Relaxed structures from a DFT study of the gas-phase protolysis WCl6 + HCOOH → W(HCOO)Cl5 + HCl

They can include metastable forms and fragments. Learned potentials proposed many of the starting structures.

A free molecule (1 C, 5 Cl, 1 H, 2 O and 1 W atoms, singlet), relaxed in ωB97X-D3(BJ):
10
pbc="F F F"
W 0.366 0.883 -0.285
Cl 1.268 0.017 -2.191
Cl 0.288 2.946 -1.231
Cl -1.76 0.529 -1.124
Cl 2.45 1.228 0.533
Cl -0.525 1.736 1.637
O 0.24 -0.825 0.439
C -0.566 -1.908 0.687
H -1.552 -1.772 0.199
O -0.21 -2.833 1.336
